Relaxed point defects in Sr2GaTaO6 (I4/m)

Each is one defect in a periodic cell, named by the atoms that it adds and removes. Nearby atoms may have rearranged, and its site needn't be the most stable one. Unless it was free, the lattice is the bulk crystal's, which may come from another functional.

Hf in place of one Ga atom (Ga5HfO36Sr12Ta6, charge +1), loosely relaxed in r2SCAN:
60
Lattice="-2.7815 -8.3444 3.9618 -8.3444 2.7815 3.9618 -8.3444 -2.7815 -3.9618" pbc="T T T"
Hf -8.344 -2.78 -3.96
Sr -8.337 -5.605 -1.942
Sr -11.17 -2.778 -1.941
O -8.368 -2.794 -1.934
Sr -5.52 -2.779 -1.942
O -9.913 -9.494 0.026
Ta -8.319 -8.313 0.004
O -12.353 -7.129 -0.021
O -9.559 -6.776 0.008
Ga -11.114 -5.573 -0.012
Ga -5.563 -5.562 0.001
O -12.663 -4.351 -0.011
O -7.106 -4.322 0.005
O -9.889 -4.014 0.025
O -4.34 -4.028 0.025
Ta -13.876 -2.816 0.008
O -12.342 -1.562 -0.008
O -6.801 -1.541 -0.003
O -15.06 -1.214 0.008
O -9.578 -1.237 0.013
O -4.005 -1.234 0.004
Ga -11.128 -0.003 0
Ta -8.344 -2.788 0.055
Sr -8.335 -0.04 1.94
O -13.896 -8.333 1.978
Sr -11.135 -8.306 2.023
O -8.317 -8.335 1.981
O -16.711 -5.565 1.988
Sr -13.908 -5.562 1.985
O -11.144 -5.579 1.957
Sr -8.344 -5.561 1.986
O -5.587 -5.565 1.982
O -13.886 -2.776 1.982
Sr -11.124 -2.78 1.978
O -8.327 -2.765 2.008
Sr -5.563 -2.78 1.981
O -2.759 -2.775 1.977
O -11.155 -0.006 1.984
O -5.573 -0.009 1.986
Ta -11.125 -5.553 3.911
O -15.132 -4.314 3.941
O -9.581 -4.328 3.938
O -9.558 1.153 3.938
Ga -8.342 -8.339 3.965
O -15.465 -7.107 3.96
O -9.892 -7.104 3.953
O -4.412 -7.128 3.956
O -12.669 -6.801 3.969
O -7.128 -6.78 3.974
Ta -5.595 -5.525 3.955
O -12.366 -4.019 3.956
O -6.808 -3.991 3.979
Ga -8.357 -2.769 3.977
O -9.912 -1.566 3.957
O -7.118 -1.212 3.983
Ta -11.151 -0.029 3.961
Sr -13.952 -5.562 5.906
Sr -8.302 -5.564 5.906
O -11.105 -5.544 5.9
Sr -11.133 -2.741 5.905

Hf in place of one Ga atom (Ga5HfO36Sr12Ta6, charge -1, atomic moments summing to 1.6 μB), loosely relaxed in r2SCAN:
60
Lattice="-2.7815 -8.3444 3.9618 -8.3444 2.7815 3.9618 -8.3444 -2.7815 -3.9618" pbc="T T T"
Hf -8.344 -2.78 -3.96
Sr -8.333 -5.606 -1.93
Sr -11.164 -2.787 -1.929
O -8.365 -2.789 -1.926
Sr -5.515 -2.786 -1.931
O -9.943 -9.47 0.019
Ta -8.334 -8.324 0.001
O -12.331 -7.166 -0.015
O -9.543 -6.76 0.02
Ga -11.123 -5.577 0
Ga -5.563 -5.562 0.002
O -12.683 -4.379 -0.02
O -7.119 -4.347 0.008
O -9.91 -4.008 0.042
O -4.364 -4.015 0.028
Ta -13.883 -2.796 0.002
Ta -8.346 -2.78 0.03
O -12.318 -1.584 -0.002
O -6.773 -1.549 0.007
O -15.028 -1.182 0.008
O -9.576 -1.212 0.023
O -3.977 -1.21 0.017
Ga -11.136 -0.001 0.002
O -11.154 -5.595 1.942
Sr -8.339 -0.044 1.936
O -13.916 -8.335 1.999
Sr -11.131 -8.296 2.028
O -8.301 -8.344 2.001
Sr -13.905 -5.551 1.984
Sr -8.35 -5.551 1.979
O -5.586 -5.559 1.972
O -16.709 -5.549 1.961
O -13.885 -2.782 1.993
Sr -11.122 -2.792 1.985
Sr -5.565 -2.79 1.981
O -2.762 -2.792 2.004
O -8.316 -2.747 2.023
O -11.171 0.001 1.964
O -5.555 -0.007 1.966
O -15.494 -7.132 3.948
O -9.895 -7.129 3.943
Ta -11.125 -5.562 3.934
O -15.107 -4.327 3.937
O -9.56 -4.333 3.923
O -9.928 -1.582 3.944
O -9.527 1.128 3.945
Ga -8.335 -8.341 3.963
O -4.443 -7.16 3.956
O -12.698 -6.792 3.957
O -7.153 -6.758 3.967
Ta -5.587 -5.546 3.963
O -12.351 -3.995 3.957
O -6.788 -3.963 3.986
Ga -8.347 -2.764 3.965
O -7.139 -1.175 3.979
Ta -11.136 -0.018 3.964
Sr -13.956 -5.556 5.895
O -11.105 -5.552 5.89
Sr -8.307 -5.556 5.893
Sr -11.138 -2.736 5.895

Hf in place of one Ga atom (Ga5HfO36Sr12Ta6, charge -3), loosely relaxed in r2SCAN:
60
Lattice="-2.7815 -8.3444 3.9618 -8.3444 2.7815 3.9618 -8.3444 -2.7815 -3.9618" pbc="T T T"
Hf -8.344 -2.781 -3.96
Sr -8.328 -5.6 -1.93
Sr -11.152 -2.792 -1.925
O -8.354 -2.773 -1.921
Sr -5.528 -2.796 -1.923
O -9.965 -9.449 0.004
Ta -8.346 -8.331 0
O -12.312 -7.195 -0.005
O -9.527 -6.743 0.018
Ga -11.13 -5.58 0.006
Ga -5.563 -5.562 0.002
O -12.697 -4.405 -0.016
O -7.136 -4.367 0.005
O -9.931 -4.002 0.05
O -4.389 -4.002 0.02
Ta -13.885 -2.78 -0.005
Ta -8.347 -2.77 0.015
O -12.294 -1.601 0.01
O -6.748 -1.556 0.032
O -15.006 -1.16 0.007
O -9.576 -1.191 0.029
O -3.952 -1.189 0.013
Ga -11.144 0.002 0.003
Ga -5.546 0.001 0
O -11.146 -5.616 1.926
O -16.687 -5.527 1.942
O -11.173 0.004 1.947
Sr -8.346 -0.042 1.937
O -5.516 -0.012 1.946
O -13.953 -8.33 2.019
Sr -11.124 -8.3 2.028
O -8.298 -8.345 2.017
Sr -13.909 -5.542 1.978
Sr -8.353 -5.541 1.973
O -5.579 -5.548 1.959
O -13.893 -2.792 2.006
Sr -11.117 -2.801 1.993
Sr -5.56 -2.801 1.987
O -2.785 -2.813 2.023
O -8.324 -2.727 2.038
O -9.895 -7.152 3.938
O -12.722 -6.786 3.934
Ta -11.122 -5.572 3.949
O -15.083 -4.34 3.944
O -9.539 -4.34 3.916
O -9.943 -1.597 3.945
O -15.519 -7.152 3.95
O -4.464 -7.182 3.956
O -7.176 -6.741 3.955
Ta -5.586 -5.561 3.97
O -12.335 -3.976 3.958
O -6.774 -3.936 3.983
Ga -8.34 -2.761 3.959
O -7.158 -1.147 3.968
Ta -11.126 -0.011 3.966
O -9.508 1.109 3.959
O -11.118 -5.568 5.885
Sr -8.318 -5.551 5.889
Sr -13.946 -5.547 5.887
Sr -11.142 -2.74 5.892

Hf in place of one Ga atom (Ga5HfO36Sr12Ta6, charge -2, atomic moments summing to 2.4 μB), loosely relaxed in r2SCAN:
60
Lattice="-2.7815 -8.3444 3.9618 -8.3444 2.7815 3.9618 -8.3444 -2.7815 -3.9618" pbc="T T T"
Hf -8.344 -2.78 -3.96
Sr -8.334 -5.603 -1.939
Sr -11.163 -2.802 -1.949
O -8.375 -2.788 -1.928
Sr -5.512 -2.778 -1.933
O -9.914 -9.493 0.023
Ta -8.338 -8.321 0.002
O -12.319 -7.157 -0.028
O -9.541 -6.736 0.023
Ga -11.128 -5.575 -0.003
Ga -5.563 -5.562 0.002
O -12.685 -4.398 -0.037
O -7.132 -4.355 -0.004
O -9.925 -3.994 0.042
O -4.393 -4.012 0.039
Ta -13.88 -2.789 0
Ta -8.348 -2.776 0.028
O -12.292 -1.59 -0.014
O -6.769 -1.553 0.001
O -15.044 -1.208 0.016
O -9.562 -1.194 0.028
O -3.999 -1.201 0.012
Ga -11.131 0 0.001
O -11.161 -5.588 1.941
Sr -2.793 -5.519 1.941
O -13.903 -8.336 1.998
Sr -11.138 -8.297 2.008
O -8.294 -8.333 1.999
Sr -13.905 -5.551 1.978
O -5.607 -5.561 1.974
O -16.726 -5.546 1.967
Sr -8.349 -5.548 1.977
O -13.865 -2.78 1.99
Sr -11.121 -2.793 1.987
O -8.31 -2.754 2.024
Sr -5.566 -2.792 1.987
O -2.746 -2.795 1.998
O -11.175 -0.009 1.965
Sr -8.332 -0.044 1.956
O -5.567 -0.005 1.967
O -9.908 -7.148 3.937
O -4.427 -7.134 3.949
Ta -11.123 -5.565 3.937
O -15.078 -4.33 3.927
O -9.546 -4.347 3.922
O -9.93 -1.605 3.941
O -9.557 1.151 3.941
Ga -8.34 -8.342 3.963
O -15.471 -7.141 3.953
O -12.701 -6.789 3.964
O -7.178 -6.752 3.978
Ta -5.591 -5.552 3.965
O -12.339 -3.986 3.968
O -6.786 -3.944 4.002
Ga -8.343 -2.767 3.968
O -7.152 -1.185 3.993
Ta -11.133 -0.021 3.962
Sr -13.958 -5.564 5.898
O -11.095 -5.554 5.893
Sr -8.308 -5.539 5.913

Hf in place of one Ga atom (Ga5HfO36Sr12Ta6, atomic moments summing to 0.8 μB), loosely relaxed in r2SCAN:
60
Lattice="-2.7815 -8.3444 3.9618 -8.3444 2.7815 3.9618 -8.3444 -2.7815 -3.9618" pbc="T T T"
Hf -8.345 -2.778 -3.953
Sr -8.347 -5.607 -1.929
Sr -11.161 -2.787 -1.926
O -8.388 -2.799 -1.92
Sr -5.507 -2.768 -1.924
O -9.929 -9.481 0.046
Ta -8.333 -8.319 0.008
O -12.34 -7.152 -0.022
O -9.554 -6.769 0.03
Ga -11.12 -5.576 0.005
Ga -5.563 -5.561 0.009
O -12.682 -4.363 -0.015
O -7.111 -4.324 0.006
O -4.356 -4.031 0.044
Ta -13.877 -2.811 0.014
Ta -2.794 -2.801 0.009
O -12.328 -1.576 -0.015
O -6.784 -1.536 0.002
O -15.041 -1.195 0.025
O -9.577 -1.234 0.023
O -3.994 -1.223 0.034
Ga -11.133 -0.004 0.006
O -9.907 -4.012 0.067
Ta -8.344 -2.784 0.051
Sr -8.341 -0.04 1.943
O -13.888 -8.339 1.987
Sr -11.129 -8.3 2.035
O -8.289 -8.327 2.006
O -16.717 -5.559 1.972
Sr -13.912 -5.558 2.007
O -11.177 -5.594 1.957
Sr -8.349 -5.559 1.984
O -5.601 -5.57 1.994
O -13.87 -2.772 1.986
Sr -11.121 -2.779 1.994
Sr -5.56 -2.782 1.969
O -2.754 -2.781 2.008
O -8.296 -2.745 2.023
O -11.181 -0.009 1.973
O -5.584 0.002 1.993
O -15.477 -7.116 3.947
Ta -11.126 -5.555 3.929
O -15.115 -4.309 3.933
O -9.563 -4.328 3.911
O -9.917 -1.57 3.948
O -9.543 1.143 3.935
Ga -8.338 -8.335 3.972
O -9.894 -7.105 3.956
O -4.432 -7.145 3.957
O -12.687 -6.802 3.978
O -7.143 -6.763 3.996
Ta -5.594 -5.528 3.964
O -12.36 -4.015 3.973
O -6.788 -3.977 3.991
Ga -8.351 -2.764 3.975
O -7.13 -1.188 4
Sr -13.964 -5.569 5.903
Sr -8.311 -5.552 5.906
O -11.084 -5.54 5.9
Sr -11.124 -2.733 5.907

Hf in place of one Ga atom (Ga5HfO36Sr12Ta6, charge +1), relaxed in HSE06:
60
Lattice="-2.7815 -8.3444 3.9618 -8.3444 2.7815 3.9618 -8.3444 -2.7815 -3.9618" pbc="T T T"
Hf -8.344 -2.78 -3.961
Sr -8.337 -5.605 -1.941
Sr -11.171 -2.778 -1.94
O -8.371 -2.799 -1.937
Sr -5.517 -2.779 -1.941
O -9.916 -9.497 0.032
Ta -8.323 -8.317 0.004
O -12.357 -7.133 -0.025
O -9.557 -6.779 0.009
Ga -11.115 -5.574 -0.012
Ga -5.563 -5.562 0.001
O -12.665 -4.345 -0.012
O -7.107 -4.318 0.005
O -9.885 -4.011 0.031
O -4.333 -4.025 0.029
Ta -13.878 -2.813 0.009
O -12.344 -1.565 -0.013
O -6.805 -1.543 -0.009
O -15.061 -1.21 0.008
O -9.575 -1.241 0.014
O -4.002 -1.239 0.004
Ga -11.128 -0.003 0
Ta -8.344 -2.789 0.053
Sr -8.334 -0.041 1.939
O -13.894 -8.33 1.973
Sr -11.137 -8.302 2.026
O -8.313 -8.332 1.976
O -16.715 -5.568 1.993
Sr -13.908 -5.564 1.986
O -11.148 -5.582 1.962
Sr -8.345 -5.562 1.987
O -5.589 -5.569 1.987
O -13.882 -2.772 1.977
Sr -11.125 -2.779 1.978
O -8.322 -2.762 2.003
Sr -5.563 -2.778 1.98
O -2.756 -2.773 1.972
O -11.159 -0.01 1.988
O -5.575 -0.011 1.992
Ta -11.126 -5.553 3.913
O -15.138 -4.316 3.937
O -9.585 -4.33 3.934
O -9.554 1.156 3.932
Ga -8.342 -8.339 3.965
O -15.468 -7.103 3.96
O -9.896 -7.1 3.952
O -4.41 -7.132 3.956
O -12.665 -6.798 3.974
O -7.126 -6.777 3.978
Ta -5.593 -5.529 3.955
O -12.364 -4.024 3.957
O -6.805 -3.997 3.979
Ga -8.356 -2.769 3.977
O -9.914 -1.563 3.956
O -7.113 -1.209 3.988
Ta -11.148 -0.026 3.96
Sr -13.954 -5.563 5.905
Sr -8.3 -5.563 5.905
O -11.101 -5.54 5.902
Sr -11.133 -2.739 5.905

Hf in place of one Ga atom (Ga5HfO36Sr12Ta6, atomic moments summing to 0.8 μB), loosely relaxed in HSE06:
60
Lattice="-2.7815 -8.3444 3.9618 -8.3444 2.7815 3.9618 -8.3444 -2.7815 -3.9618" pbc="T T T"
Sr -8.389 -5.591 -1.96
Sr -11.157 -2.812 -1.938
O -8.382 -2.805 -1.934
O -12.335 -1.595 -0.057
O -9.934 -9.46 0.045
Ta -8.328 -8.317 0.004
O -12.355 -7.155 -0.021
O -9.535 -6.76 0.039
Ga -11.117 -5.569 -0.001
Ga -5.57 -5.564 0.002
O -12.693 -4.356 -0.002
O -7.139 -4.344 -0.001
Ta -13.888 -2.811 0.004
Ta -8.34 -2.788 0.047
O -6.786 -1.557 -0.031
O -15.031 -1.177 0.014
O -9.558 -1.235 -0.002
O -4.004 -1.229 0.03
Ga -11.132 -0.011 -0.006
Ga -5.559 -0.002 0.007
O -4.381 -4.064 0.066
O -9.899 -3.985 0.082
Sr -2.809 -5.477 1.92
O -11.185 -0.032 1.916
Sr -8.365 -0.041 1.937
O -13.886 -8.326 1.981
Sr -11.136 -8.304 2.028
O -8.28 -8.333 1.979
O -16.735 -5.562 1.986
Sr -13.906 -5.563 1.99
O -11.166 -5.595 1.958
Sr -8.341 -5.564 1.985
O -5.623 -5.603 2.002
O -13.88 -2.773 1.969
Sr -5.529 -2.786 1.962
O -2.736 -2.756 2.044
Sr -11.143 -2.746 1.986
O -8.278 -2.738 2
Sr -13.813 -0.022 2.05
O -5.613 -0.028 1.989
O -15.487 -7.111 3.929
O -9.899 -7.109 3.941
Ta -11.121 -5.549 3.913
O -15.12 -4.334 3.924
O -9.566 -4.332 3.889
O -9.904 -1.569 3.931
O -9.507 1.185 3.89
Hf -19.463 -8.343 3.96
O -4.418 -7.144 3.96
O -12.664 -6.789 3.976
O -7.143 -6.772 4.009
Ta -5.594 -5.541 3.963
O -12.36 -4.029 3.956
O -6.793 -3.99 3.988
Ga -8.351 -2.763 3.967
O -7.135 -1.19 4.007
Ta -11.128 -0.014 3.96
Sr -13.944 -5.608 5.917
Sr -8.303 -5.559 5.903
O -11.05 -5.503 5.89

Hf in place of one Ga atom (Ga5HfO36Sr12Ta6, charge -1, atomic moments summing to 1.5 μB), relaxed in HSE06:
60
Lattice="-2.7815 -8.3444 3.9618 -8.3444 2.7815 3.9618 -8.3444 -2.7815 -3.9618" pbc="T T T"
Hf -8.345 -2.78 -3.96
Sr -8.335 -5.605 -1.931
Sr -11.164 -2.788 -1.929
O -8.369 -2.79 -1.919
Sr -5.514 -2.789 -1.929
O -9.946 -9.473 0.024
Ta -8.342 -8.327 0.001
O -12.334 -7.172 -0.015
O -9.54 -6.761 0.022
Ga -11.125 -5.573 0
Ga -5.563 -5.561 0.002
O -12.686 -4.372 -0.021
O -7.124 -4.344 0.008
O -9.906 -4.002 0.049
O -4.358 -4.013 0.032
Ta -13.888 -2.789 0
Ta -8.345 -2.78 0.027
O -12.319 -1.587 -0.008
O -6.777 -1.554 0.005
O -15.03 -1.181 0.007
O -9.571 -1.214 0.026
O -3.97 -1.215 0.016
Ga -11.135 0.001 0.002
O -11.157 -5.597 1.947
Sr -8.34 -0.044 1.935
O -13.914 -8.331 1.997
Sr -11.131 -8.297 2.03
O -8.295 -8.341 1.998
Sr -13.906 -5.551 1.981
Sr -8.347 -5.551 1.979
O -5.589 -5.561 1.977
O -16.712 -5.548 1.964
O -13.882 -2.781 1.988
Sr -11.124 -2.79 1.985
Sr -5.564 -2.79 1.983
O -2.759 -2.793 2.001
O -8.313 -2.745 2.018
O -11.176 -0.001 1.966
O -5.556 -0.011 1.967
O -15.5 -7.127 3.948
O -9.9 -7.128 3.939
Ta -11.125 -5.562 3.937
O -15.112 -4.329 3.933
O -9.565 -4.34 3.916
O -9.93 -1.581 3.942
O -9.525 1.131 3.941
Ga -8.335 -8.342 3.962
O -4.441 -7.161 3.957
O -12.694 -6.787 3.96
O -7.152 -6.754 3.972
Ta -5.583 -5.553 3.964
O -12.347 -3.998 3.956
O -6.784 -3.97 3.986
Ga -8.345 -2.768 3.964
O -7.136 -1.17 3.98
Ta -11.128 -0.014 3.963
Sr -13.956 -5.554 5.894
O -11.101 -5.551 5.883
Sr -8.307 -5.555 5.893
Sr -11.136 -2.736 5.895

Hf in place of one Ga atom (Ga5HfO36Sr12Ta6, charge -3), relaxed in HSE06:
60
Lattice="-2.7815 -8.3444 3.9618 -8.3444 2.7815 3.9618 -8.3444 -2.7815 -3.9618" pbc="T T T"
Hf -8.345 -2.78 -3.96
Sr -8.332 -5.596 -1.93
Sr -11.147 -2.792 -1.925
O -8.356 -2.774 -1.911
Sr -5.53 -2.801 -1.921
O -9.966 -9.45 0.006
Ta -8.356 -8.334 -0.001
O -12.317 -7.203 -0.003
O -9.523 -6.743 0.021
Ga -11.133 -5.576 0.006
Ga -5.563 -5.562 0.001
O -12.702 -4.4 -0.018
O -7.141 -4.362 0.01
O -4.383 -4.001 0.024
Ta -13.89 -2.77 -0.008
Ta -8.347 -2.768 0.012
O -12.295 -1.607 0.007
O -6.75 -1.561 0.031
O -15.007 -1.158 0.006
O -9.57 -1.191 0.034
O -3.943 -1.195 0.014
Ga -11.144 0.004 0.004
Ga -5.545 -0.001 -0.001
O -9.927 -3.995 0.057
O -11.149 -5.618 1.929
O -16.69 -5.524 1.944
Sr -8.35 -0.036 1.938
O -5.518 -0.012 1.946
O -13.952 -8.329 2.019
Sr -11.12 -8.305 2.027
O -8.29 -8.346 2.014
O -5.58 -5.55 1.963
Sr -13.91 -5.542 1.975
Sr -8.351 -5.541 1.972
O -13.891 -2.79 2.001
Sr -11.119 -2.801 1.992
Sr -5.56 -2.8 1.99
O -2.781 -2.817 2.021
O -8.321 -2.725 2.036
O -11.181 0.005 1.95
O -9.901 -7.151 3.931
O -15.528 -7.147 3.95
O -12.721 -6.781 3.934
O -15.088 -4.341 3.94
O -9.544 -4.347 3.908
O -9.947 -1.598 3.943
O -4.464 -7.184 3.957
O -7.176 -6.734 3.958
Ta -11.124 -5.574 3.953
Ta -5.581 -5.571 3.972
O -12.33 -3.98 3.953
O -6.768 -3.942 3.984
Ga -8.337 -2.766 3.959
O -7.153 -1.139 3.967
Ta -11.115 -0.008 3.966
O -9.505 1.109 3.958
O -11.116 -5.567 5.875
Sr -8.324 -5.55 5.889
Sr -13.942 -5.542 5.885
Sr -11.139 -2.746 5.894
